Relaxed structures from a DFT study of a Ga dangling bond (backed by three N) near the interface of Al2O3 on Al0.25Ga0.75N(0001)

They can include metastable forms and reference structures, such as a clean host or a free molecule. Learned potentials proposed many of the starting structures, and made any amorphous part.

A reaction's end (Al71FGa56H4N75O79, net moment 1 μB), relaxed in HSE06:
286
Lattice="11.4785 0 0 -0.4415 11.47 0 -0.3357 -0.4538 23.5157" pbc="T T T"
N 3.489 0.889 0.023
N 5.573 3.182 0.052
N 2.526 4.002 0.122
N 10.945 4.796 0.119
N 7.838 5.497 0.076
N 0.798 10.094 0.071
N 0.352 1.686 0.207
N 8.719 2.399 0.158
N 4.705 6.293 0.213
N 6.916 8.595 0.193
N 6.53 0.166 0.324
N 1.729 7.086 0.286
N 10.036 7.846 0.33
N 3.942 9.33 0.261
N 9.111 10.924 0.334
Al 5.17 1.463 0.732
Ga 2.179 2.184 0.724
Ga 7.343 3.721 0.688
Ga 10.47 3.009 0.753
Ga 4.315 4.467 0.77
Ga 1.217 5.258 0.803
Ga 9.566 6.003 0.808
Ga 6.533 6.766 0.783
Ga 2.562 10.628 0.761
Ga 10.952 11.344 0.81
Al 8.278 0.721 0.884
Al 3.481 7.576 0.852
Ga 0.349 8.357 0.855
Ga 8.662 9.096 0.901
Al 5.659 9.839 0.864
N 5.162 1.402 2.677
N 2.145 2.179 2.701
N 10.506 2.979 2.708
N 7.389 3.735 2.691
N 4.305 4.5 2.73
N 6.512 6.809 2.739
N 3.388 7.57 2.739
N 2.542 10.678 2.723
N 8.232 0.691 2.764
N 1.231 5.313 2.758
N 9.603 6.024 2.764
N 0.384 8.318 2.797
N 8.716 9.1 2.819
N 5.65 9.9 2.752
N 10.939 11.38 2.754
Al 6.493 0.193 3.339
Al 3.433 0.941 3.334
Ga 5.628 3.204 3.316
Ga 2.539 3.987 3.342
Ga 3.857 9.376 3.347
Ga 0.357 1.708 3.351
Ga 8.725 2.486 3.35
Ga 10.941 4.759 3.375
Ga 7.822 5.514 3.354
Ga 4.742 6.293 3.352
Al 1.672 7.055 3.375
Ga 10.06 7.816 3.381
Ga 6.943 8.588 3.403
Ga 0.8 10.126 3.397
Ga 9.154 10.9 3.392
N 6.511 0.194 5.244
N 3.394 0.911 5.253
N 0.304 1.737 5.309
N 8.772 2.492 5.313
N 5.632 3.23 5.275
N 2.534 3.993 5.295
N 10.919 4.726 5.335
N 7.802 5.564 5.308
N 4.784 6.331 5.31
N 1.655 7.053 5.274
N 10.027 7.855 5.333
N 3.828 9.403 5.3
N 0.816 10.143 5.344
N 9.161 10.856 5.349
N 6.978 8.579 5.355
Ga 8.275 0.698 5.921
Ga 5.162 1.447 5.894
Ga 2.089 2.209 5.937
Al 10.498 2.978 5.932
Ga 7.401 3.755 5.903
Ga 4.309 4.523 5.886
Ga 1.214 5.271 5.945
Ga 9.596 6.044 5.916
Al 6.519 6.823 5.905
Ga 3.418 7.598 5.914
Ga 0.339 8.345 5.937
Al 8.725 9.1 5.925
Ga 5.62 9.882 5.908
Al 2.541 10.648 5.924
Ga 11.382 -0.064 5.956
N 5.145 1.469 7.848
N 10.494 2.935 7.839
N 4.261 4.518 7.827
N 6.521 6.832 7.793
N 8.742 9.118 7.824
N 2.556 10.63 7.827
N -0.068 -0.027 7.917
N 8.272 0.733 7.896
N 2.052 2.25 7.912
N 7.421 3.732 7.852
N 1.244 5.252 7.921
N 9.611 6.037 7.858
N 3.422 7.644 7.868
N 0.34 8.342 7.888
N 5.572 9.894 7.859
Al 8.743 2.502 8.423
Ga 5.617 3.26 8.436
Ga 4.747 6.32 8.41
Ga 6.951 8.638 8.436
Ga 6.471 0.209 8.478
Ga 3.381 0.945 8.511
Al 0.323 1.721 8.525
Al 2.562 3.993 8.472
Ga 10.902 4.746 8.497
Ga 7.832 5.55 8.457
Ga 1.669 7.077 8.508
Ga 10.052 7.816 8.505
Al 3.842 9.399 8.47
Ga 0.799 10.121 8.543
Ga 9.191 10.898 8.477
N 8.769 2.537 10.306
N 4.758 6.303 10.33
N 5.593 3.295 10.37
N 2.641 4.006 10.38
N 7.805 5.573 10.399
N 6.928 8.723 10.37
N 3.842 9.44 10.369
N 9.184 10.909 10.447
N 6.446 0.228 10.461
N 3.358 0.916 10.482
N 0.301 1.728 10.46
N 10.869 4.732 10.465
N 1.682 7.061 10.483
N 10.053 7.795 10.452
N 0.825 10.089 10.512
Ga 8.267 0.747 10.823
Ga 7.385 3.768 10.936
Ga 1.226 5.227 10.89
Ga 5.107 1.546 11.035
Al 10.456 2.968 11.041
Al 4.366 4.585 10.98
Ga 6.494 6.888 10.951
Ga 3.486 7.619 10.975
Ga 8.732 9.123 11.015
Al 5.584 9.922 10.991
Ga 2.074 2.26 11.065
Al 2.54 10.628 11.121
Ga -0.085 -0.121 11.191
Ga 9.534 6.037 11.16
Ga 0.329 8.288 11.16
F 8.242 1.153 12.615
O 4.691 4.769 12.744
O 1.161 4.992 12.715
O 6.601 7.355 12.717
O 5.346 9.911 12.732
H 10.668 0.537 12.787
O 7.296 3.511 12.766
O 3.876 7.494 12.775
O 9.063 8.969 12.836
O 4.735 2.027 12.853
O 10.394 3.005 12.852
O 2.608 10.791 12.919
O 1.867 2.433 12.986
O 9.016 6.135 12.988
O -0.165 10.614 13.02
O 0.231 7.856 13.054
Al 5.677 3.408 13.626
Al 8.156 7.643 13.557
Al 8.698 2.732 13.708
Al 0.483 3.572 13.671
Al 5.329 8.29 13.698
Al 3.981 6.047 13.795
Al 0.834 6.359 13.79
Al 4.183 10.732 13.842
Al 3.315 2.164 13.987
Al 10.566 9.128 13.997
Al 1.174 11.122 14.243
O -0.363 5.317 14.584
O 2.406 6.172 14.654
O 5.553 0.384 14.842
O 4.141 3.534 14.845
Al 9.327 5.661 14.755
O 6.977 8.544 14.759
O 8.731 1.31 14.867
O 5.108 6.771 14.908
O 4.252 9.298 14.87
O 3.106 0.686 15.006
O 9 3.92 14.983
O 9.63 7.585 14.983
O 0.456 0.763 15.097
O 6.673 2.877 15.07
O 0.781 9.616 15.162
O 9.484 10.168 15.152
Al 10.189 0.413 15.362
O 0.841 3.325 15.403
Al 7.048 1.068 15.483
O 7.531 5.833 15.504
Al 8.005 9.515 15.866
Al 6.52 7.21 16.004
Al 7.523 4.105 16.142
Al -0.118 4.718 16.327
Al 4.523 0.739 16.369
Al 2.36 6.333 16.426
O 7.24 10.95 16.456
Al 0.585 1.909 16.584
Al 4.36 3.848 16.585
Al 4.044 9.015 16.561
O 9.749 5.654 16.801
O 2.535 8.077 16.758
Al 1.007 9.077 16.805
O 10.403 1.192 16.903
O 0.737 6.13 16.854
Al 9.665 7.437 16.906
O 8.001 8.124 16.975
O 6.153 1.319 17.067
O 3.823 2.255 17.136
O 5.943 4.404 17.214
O 5.323 7.931 17.224
O 3.271 5.096 17.293
O 10.817 8.751 17.315
O 3.954 10.643 17.311
O -0.193 3.393 17.56
O 8.505 3.672 17.644
Al 7.162 0.266 17.959
O 1.546 1.324 18.036
Al 9.626 2.36 17.961
O 1.572 9.788 18.386
Al 9.083 5.215 18.547
O 8.489 1.092 18.662
Al 3.256 2.218 18.812
O 9.73 7.077 18.85
Al 5.071 7.571 18.945
Al 5.893 4.531 19.032
Al 10.288 9.201 18.98
Al 1.532 -0.1 19.127
O 5.901 10.689 19.117
O 2.107 3.584 19.23
Al 2.933 5.207 19.248
O 8.689 10.001 19.217
Al 4.085 10.551 19.229
O -0.623 10.909 19.212
Al 0.278 3.352 19.348
O 4.655 5.907 19.297
O 3.744 8.713 19.281
O 1.682 6.546 19.358
O 3.411 0.512 19.49
O 10.553 2.059 19.506
O 4.785 3.19 19.53
O 10.641 4.822 19.503
Al 1.945 8.346 19.541
Al 9.853 0.383 19.569
O 7.53 5.093 19.568
Al -0.19 6.554 19.695
Al 7.115 9.587 19.733
O 6.491 8.001 19.817
O 0.112 8.407 19.964
O 1.591 -0.356 21.034
O 6.704 1.996 21.232
O 0.544 3.523 21.23
O 3.046 5.035 21.179
O 3.981 10.516 21.206
O 9.282 0.517 21.295
O 3.405 2.199 21.435
Al 5.218 2.855 21.413
O 5.788 4.674 21.435
O 2.04 8.573 21.357
O 8.925 3.758 21.485
Al 7.582 5.035 21.511
O 10.802 6.275 21.459
O 7.238 9.659 21.503
Al 3.189 0.37 21.555
O 8.01 6.832 21.609
O 4.818 7.549 21.609
O 10.02 9.189 21.632
Al 0.47 9.511 21.636
Al 10.583 4.456 21.714
Al 8.323 2.03 21.775
Al 2.238 3.552 21.751
Al 6.618 7.982 21.762
Al 4.465 5.805 21.862
Al 3.664 8.911 21.91
Al 9.62 7.451 22.017
Al 8.744 10.387 22.03
H 0.01 1.211 22.703
H 6.221 -0.307 22.816
H 1.365 6.658 22.782

A reaction's end (Al71FGa56H3N75O79), relaxed in HSE06:
285
Lattice="11.4785 0 0 -0.4415 11.47 0 -0.3357 -0.4538 23.5157" pbc="T T T"
N 3.489 0.885 0.021
N 5.574 3.177 0.052
N 2.527 3.998 0.122
N 10.946 4.792 0.117
N 7.839 5.492 0.075
N 0.798 10.09 0.069
N 0.354 1.681 0.207
N 8.721 2.395 0.158
N 4.706 6.288 0.21
N 6.916 8.59 0.192
N 6.532 0.161 0.324
N 1.73 7.081 0.284
N 10.037 7.841 0.329
N 3.941 9.326 0.258
N 9.111 10.919 0.333
Al 5.171 1.458 0.731
Ga 2.181 2.179 0.724
Ga 7.345 3.716 0.687
Ga 10.472 3.005 0.752
Ga 4.317 4.462 0.768
Ga 1.218 5.253 0.802
Ga 9.567 5.998 0.807
Ga 6.534 6.761 0.781
Al 3.482 7.571 0.85
Ga 2.563 10.623 0.76
Ga 10.953 11.339 0.809
Al 8.279 0.716 0.883
Ga 0.351 8.352 0.853
Ga 8.662 9.091 0.9
Al 5.66 9.834 0.862
N 5.166 1.395 2.677
N 2.149 2.172 2.701
N 10.51 2.972 2.708
N 7.393 3.728 2.692
N 4.309 4.493 2.729
N 6.516 6.802 2.738
N 3.393 7.563 2.737
N 2.546 10.671 2.723
N 8.236 0.684 2.764
N 1.235 5.305 2.758
N 9.607 6.017 2.763
N 0.388 8.31 2.795
N 8.719 9.093 2.818
N 5.654 9.894 2.751
N 10.943 11.373 2.754
Al 6.497 0.186 3.339
Al 3.437 0.934 3.335
Ga 5.632 3.197 3.315
Ga 2.544 3.979 3.342
Ga 3.862 9.369 3.346
Ga 0.361 1.701 3.35
Ga 8.73 2.478 3.351
Ga 10.945 4.751 3.375
Ga 7.827 5.507 3.352
Ga 4.747 6.286 3.351
Al 1.677 7.047 3.373
Ga 10.064 7.809 3.38
Ga 6.947 8.581 3.403
Ga 0.805 10.118 3.396
Ga 9.158 10.892 3.392
N 6.519 0.186 5.245
N 3.401 0.903 5.255
N 0.312 1.727 5.309
N 8.78 2.482 5.316
N 5.638 3.22 5.276
N 2.54 3.982 5.296
N 10.925 4.715 5.336
N 7.808 5.554 5.307
N 4.791 6.321 5.31
N 1.662 7.043 5.273
N 10.033 7.845 5.332
N 3.837 9.394 5.299
N 0.824 10.133 5.343
N 9.169 10.846 5.35
N 6.985 8.57 5.356
Ga 8.284 0.688 5.923
Ga 5.171 1.438 5.896
Ga 2.095 2.199 5.941
Al 10.507 2.967 5.934
Ga 7.407 3.745 5.902
Ga 4.316 4.514 5.886
Ga 1.221 5.261 5.945
Ga 9.602 6.033 5.916
Al 6.527 6.814 5.905
Ga 3.426 7.589 5.913
Ga 0.346 8.334 5.934
Al 8.732 9.09 5.925
Ga 5.628 9.873 5.909
Al 2.549 10.638 5.923
Ga 11.39 -0.074 5.955
N 10.508 2.921 7.843
N 4.269 4.506 7.829
N 6.532 6.821 7.794
N 8.753 9.106 7.824
N 2.568 10.618 7.826
N -0.053 -0.041 7.916
N 8.286 0.721 7.9
N 5.157 1.457 7.852
N 2.059 2.237 7.92
N 7.429 3.721 7.851
N 1.254 5.239 7.921
N 9.618 6.022 7.859
N 3.433 7.634 7.867
N 0.349 8.327 7.884
N 5.584 9.886 7.862
Al 8.754 2.493 8.419
Ga 5.626 3.249 8.436
Ga 4.758 6.309 8.411
Ga 6.961 8.627 8.437
Ga 6.485 0.2 8.485
Ga 3.392 0.933 8.512
Al 0.331 1.701 8.538
Al 2.571 3.981 8.475
Ga 10.913 4.733 8.498
Ga 7.839 5.537 8.461
Ga 1.681 7.065 8.505
Ga 10.061 7.802 8.502
Al 3.855 9.388 8.47
Ga 0.813 10.104 8.538
Ga 9.209 10.884 8.479
N 8.784 2.531 10.298
N 4.771 6.292 10.33
N 5.603 3.283 10.37
N 2.651 3.991 10.384
N 7.811 5.555 10.406
N 10.063 7.779 10.448
N 6.94 8.715 10.371
N 3.859 9.43 10.369
N 9.216 10.896 10.448
N 6.471 0.225 10.48
N 3.37 0.903 10.482
N 0.303 1.692 10.487
N 10.883 4.718 10.466
N 1.697 7.045 10.478
N 0.85 10.059 10.504
Ga 8.298 0.736 10.813
Ga 7.395 3.746 10.935
Ga 1.239 5.215 10.891
Ga 5.116 1.539 11.041
Al 10.47 2.955 11.043
Al 4.38 4.575 10.981
Ga 6.505 6.878 10.959
Ga 3.498 7.609 10.974
Ga 8.745 9.113 11.008
Al 5.598 9.914 10.998
Ga 2.083 2.244 11.072
Al 2.555 10.613 11.118
Ga -0.052 -0.165 11.197
Ga 9.542 6.024 11.16
Ga 0.342 8.268 11.15
F 8.558 1.094 12.594
O 4.724 4.766 12.742
O 1.172 5.003 12.717
O 6.612 7.358 12.72
O 5.34 9.913 12.736
O 7.31 3.396 12.758
O 3.884 7.481 12.773
O 9.07 8.971 12.828
O 4.729 2.023 12.857
O 10.434 2.991 12.855
O 2.596 10.792 12.913
O 1.872 2.434 12.988
O 9.014 6.125 12.982
O 0.235 7.877 13.048
O -0.235 10.726 12.993
Al 5.683 3.393 13.629
Al 8.171 7.646 13.565
Al 8.755 2.708 13.695
Al 0.502 3.581 13.675
Al 5.331 8.287 13.7
Al 3.985 6.035 13.798
Al 0.831 6.373 13.788
Al 4.168 10.731 13.844
Al 3.312 2.171 13.994
Al 10.575 9.196 13.956
Al 1.132 11.16 14.202
O -0.363 5.321 14.58
O 2.405 6.18 14.651
O 5.538 0.389 14.844
O 4.121 3.556 14.837
Al 9.323 5.657 14.752
O 6.97 8.547 14.759
O 8.702 1.317 14.88
O 5.107 6.768 14.909
O 4.246 9.296 14.868
O 3.087 0.693 15.002
O 8.989 3.915 14.965
O 9.606 7.577 14.976
O 0.428 0.791 15.089
O 6.631 2.89 15.1
O 0.745 9.648 15.129
O 9.468 10.177 15.142
Al 10.169 0.419 15.367
O 0.852 3.338 15.408
Al 7.026 1.082 15.497
O 7.526 5.831 15.503
Al 7.996 9.519 15.865
Al 6.517 7.21 16.004
Al 7.515 4.109 16.139
Al -0.117 4.724 16.325
Al 4.506 0.742 16.371
Al 2.353 6.342 16.422
O 7.231 10.953 16.46
Al 0.574 1.917 16.581
Al 4.358 3.86 16.58
Al 4.035 9.017 16.558
O 2.515 8.093 16.735
O 9.746 5.651 16.793
Al 0.989 9.099 16.775
O 10.391 1.192 16.909
O 0.732 6.136 16.854
Al 9.655 7.437 16.891
O 7.992 8.127 16.975
O 6.136 1.314 17.081
O 3.816 2.266 17.13
O 5.936 4.418 17.221
O 5.311 7.93 17.221
O 3.267 5.109 17.291
O 10.806 8.757 17.297
O 3.944 10.644 17.309
O -0.203 3.395 17.555
O 8.498 3.675 17.639
Al 7.155 0.264 17.965
O 1.539 1.329 18.031
Al 9.615 2.362 17.963
O 1.558 9.794 18.369
Al 9.079 5.218 18.541
O 8.479 1.096 18.669
Al 3.254 2.223 18.808
O 9.726 7.077 18.84
Al 5.063 7.572 18.943
Al 5.888 4.534 19.035
Al 10.284 9.204 18.965
Al 1.526 -0.096 19.119
O 5.895 10.684 19.119
O 2.103 3.588 19.224
Al 2.926 5.212 19.244
O 8.685 10.001 19.213
Al 4.079 10.553 19.225
O -0.629 10.911 19.206
Al 0.274 3.353 19.344
O 4.648 5.909 19.304
O 3.734 8.715 19.271
O 1.676 6.55 19.353
O 3.406 0.515 19.485
O 10.547 2.062 19.506
O 4.783 3.189 19.53
O 10.637 4.823 19.5
Al 1.934 8.351 19.528
Al 9.848 0.384 19.567
O 7.528 5.092 19.569
Al -0.195 6.556 19.687
Al 7.112 9.583 19.731
O 6.485 7.998 19.815
O 0.105 8.41 19.953
O 1.586 -0.355 21.029
O 6.704 1.993 21.233
O 0.542 3.522 21.226
O 3.04 5.035 21.178
O 3.974 10.515 21.202
O 9.281 0.514 21.295
O 2.034 8.574 21.348
O 3.402 2.197 21.435
Al 5.217 2.852 21.411
O 5.786 4.672 21.433
O 8.924 3.756 21.484
Al 7.582 5.033 21.509
O 10.801 6.275 21.454
O 7.238 9.655 21.5
Al 3.184 0.369 21.552
O 8.009 6.83 21.608
O 4.813 7.549 21.607
O 10.02 9.186 21.634
Al 0.466 9.511 21.632
Al 10.582 4.455 21.711
Al 8.323 2.027 21.774
Al 2.236 3.551 21.75
Al 6.615 7.979 21.76
Al 4.462 5.804 21.856
Al 3.657 8.909 21.905
Al 9.619 7.449 22.016
Al 8.743 10.384 22.029
H 0.011 1.206 22.703
H 6.223 -0.311 22.815
H 1.366 6.652 22.781
